Relaxed surfaces of TaAu12 (Im-3)

Miller indices refer to the conventional cell with roughly a = 7.8 Å. A slab's termination, or an adsorbate's site, needn't be the most stable one. Unless it was free, the lattice is the bulk crystal's, which may come from another functional.

A (110) slab (48 Au and 4 Ta atoms), relaxed in RPBE:
52
Lattice="7.9106 0 0 0 11.1873 0 0 0 26.1776" pbc="T T F"
Au 0 5.041 7.65
Au 0 0.718 7.886
Au 2.539 1.701 8.566
Au 5.371 1.701 8.566
Au 1.504 7.298 8.598
Au 6.407 7.298 8.598
Au 1.719 10.1 9.062
Au 6.192 10.1 9.062
Au 2.467 4.564 9.204
Au 5.444 4.564 9.204
Au 3.955 8.44 9.506
Au 0 2.904 9.62
Ta 3.955 11.186 10.241
Ta 0 5.628 10.281
Au 3.955 2.773 10.931
Au 0 8.415 10.951
Au 1.49 0.974 11.346
Au 6.421 0.974 11.346
Au 2.46 6.592 11.336
Au 5.45 6.592 11.336
Au 1.436 3.858 12.024
Au 6.475 3.858 12.024
Au 2.508 9.461 11.98
Au 5.403 9.461 11.98
Au 3.955 0.742 12.987
Au 0 6.363 13.018
Au 3.955 4.825 13.16
Au 0 10.445 13.191
Au 1.447 1.726 14.198
Au 6.463 1.726 14.198
Au 2.519 7.329 14.154
Au 5.391 7.329 14.154
Au 1.495 4.595 14.841
Au 6.415 4.595 14.841
Au 2.466 10.213 14.831
Au 5.445 10.213 14.831
Au 3.955 2.772 15.226
Au 0 8.414 15.247
Ta 0 0.002 15.936
Ta 3.955 5.559 15.897
Au 3.955 8.284 16.558
Au 0 2.747 16.671
Au 1.488 6.624 16.974
Au 6.422 6.624 16.974
Au 2.237 1.087 17.116
Au 5.674 1.087 17.116
Au 2.451 3.89 17.579
Au 5.459 3.89 17.579
Au 1.416 9.487 17.612
Au 6.495 9.487 17.612
Au 3.955 10.469 18.292
Au 3.955 6.147 18.527

A (110) slab with O added as an adsorbate (48 Au, 1 O and 4 Ta atoms), relaxed in RPBE with the first 38 atoms held:
53
Lattice="7.9106 0 0 0 11.1873 0 0 0 26.1776" pbc="T T F"
Au 0 5.041 6.4
Au 0 0.718 6.636
Au 2.539 1.701 7.316
Au 5.371 1.701 7.316
Au 1.504 7.298 7.348
Au 6.407 7.298 7.348
Au 1.719 10.1 7.812
Au 6.192 10.1 7.812
Au 2.467 4.564 7.954
Au 5.444 4.564 7.954
Au 3.955 8.44 8.256
Au 0 2.904 8.37
Ta 0 5.628 9.031
Ta 3.955 11.186 8.991
Au 3.955 2.773 9.681
Au 0 8.415 9.701
Au 1.49 0.974 10.096
Au 6.421 0.974 10.096
Au 2.46 6.592 10.086
Au 5.45 6.592 10.086
Au 2.508 9.461 10.73
Au 5.403 9.461 10.73
Au 1.436 3.858 10.774
Au 6.475 3.858 10.774
Au 3.955 0.742 11.737
Au 0 6.363 11.768
Au 3.955 4.825 11.91
Au 0 10.445 11.941
Au 1.447 1.726 12.948
Au 6.463 1.726 12.948
Au 2.519 7.329 12.904
Au 5.391 7.329 12.904
Au 1.495 4.595 13.591
Au 6.415 4.595 13.591
Au 2.466 10.213 13.581
Au 5.445 10.213 13.581
Au 3.955 2.772 13.976
Au 0 8.414 13.997
Ta 3.955 5.572 14.645
Au 3.955 8.265 15.319
Au 0 2.743 15.46
Au 2.324 1.098 15.739
Au 5.587 1.098 15.739
Au 1.485 6.628 15.726
Au 6.425 6.628 15.726
Au 2.445 3.895 16.327
Au 5.466 3.895 16.327
Au 1.433 9.459 16.33
Au 6.478 9.459 16.33
Ta 0 0.474 17.027
Au 3.955 10.464 17.011
Au 3.955 6.112 17.291
O 0 0.761 18.725

A (110) slab with CO added as an adsorbate (48 Au, 1 C, 1 O and 4 Ta atoms), relaxed in RPBE with the first 38 atoms held:
54
Lattice="7.9106 0 0 0 11.1873 0 0 0 26.1776" pbc="T T F"
Au 0 5.041 6.4
Au 0 0.718 6.636
Au 2.539 1.701 7.316
Au 5.371 1.701 7.316
Au 1.504 7.298 7.348
Au 6.407 7.298 7.348
Au 1.719 10.1 7.812
Au 6.192 10.1 7.812
Au 2.467 4.564 7.954
Au 5.444 4.564 7.954
Au 3.955 8.44 8.256
Au 0 2.904 8.37
Ta 0 5.628 9.031
Ta 3.955 11.186 8.991
Au 3.955 2.773 9.681
Au 0 8.415 9.701
Au 1.49 0.974 10.096
Au 6.421 0.974 10.096
Au 2.46 6.592 10.086
Au 5.45 6.592 10.086
Au 2.508 9.461 10.73
Au 5.403 9.461 10.73
Au 1.436 3.858 10.774
Au 6.475 3.858 10.774
Au 3.955 0.742 11.737
Au 0 6.363 11.768
Au 3.955 4.825 11.91
Au 0 10.445 11.941
Au 1.447 1.726 12.948
Au 6.463 1.726 12.948
Au 2.519 7.329 12.904
Au 5.391 7.329 12.904
Au 1.495 4.595 13.591
Au 6.415 4.595 13.591
Au 2.466 10.213 13.581
Au 5.445 10.213 13.581
Au 3.955 2.772 13.976
Au 0 8.414 13.997
Ta 0 0.011 14.692
Ta 3.955 5.566 14.665
Au 3.955 8.26 15.327
Au 0 2.761 15.423
Au 1.501 6.626 15.728
Au 6.41 6.626 15.729
Au 2.223 1.099 15.887
Au 5.688 1.099 15.887
Au 2.454 3.902 16.328
Au 5.457 3.902 16.328
Au 1.42 9.484 16.352
Au 6.491 9.484 16.352
Au 3.955 10.477 17.02
Au 3.955 6.131 17.406
C 3.953 6.569 19.358
O 3.951 6.817 20.48

A (110) slab with CO added as an adsorbate (48 Au, 1 C, 1 O and 4 Ta atoms), relaxed in RPBE with the first 38 atoms held:
54
Lattice="7.9106 0 0 0 11.1873 0 0 0 26.1776" pbc="T T F"
Au 0 5.041 6.4
Au 0 0.718 6.636
Au 2.539 1.701 7.316
Au 5.371 1.701 7.316
Au 1.504 7.298 7.348
Au 6.407 7.298 7.348
Au 1.719 10.1 7.812
Au 6.192 10.1 7.812
Au 2.467 4.564 7.954
Au 5.444 4.564 7.954
Au 3.955 8.44 8.256
Au 0 2.904 8.37
Ta 0 5.628 9.031
Ta 3.955 11.186 8.991
Au 3.955 2.773 9.681
Au 0 8.415 9.701
Au 1.49 0.974 10.096
Au 6.421 0.974 10.096
Au 2.46 6.592 10.086
Au 5.45 6.592 10.086
Au 2.508 9.461 10.73
Au 5.403 9.461 10.73
Au 1.436 3.858 10.774
Au 6.475 3.858 10.774
Au 3.955 0.742 11.737
Au 0 6.363 11.768
Au 3.955 4.825 11.91
Au 0 10.445 11.941
Au 1.447 1.726 12.948
Au 6.463 1.726 12.948
Au 2.519 7.329 12.904
Au 5.391 7.329 12.904
Au 1.495 4.595 13.591
Au 6.415 4.595 13.591
Au 2.466 10.213 13.581
Au 5.445 10.213 13.581
Au 3.955 2.772 13.976
Au 0 8.414 13.997
Ta 3.955 5.536 14.648
Ta 0 0.041 15.029
Au 3.955 8.235 15.279
Au 0 2.792 15.366
Au 1.467 6.536 15.727
Au 6.443 6.536 15.727
Au 2.436 1.109 15.753
Au 5.475 1.109 15.753
Au 2.464 3.882 16.349
Au 5.447 3.882 16.349
Au 1.471 9.297 16.351
Au 6.439 9.297 16.351
C 0 0.446 17.114
Au 3.955 10.374 17.053
Au 3.955 6.139 17.289
O 0 0.66 18.263
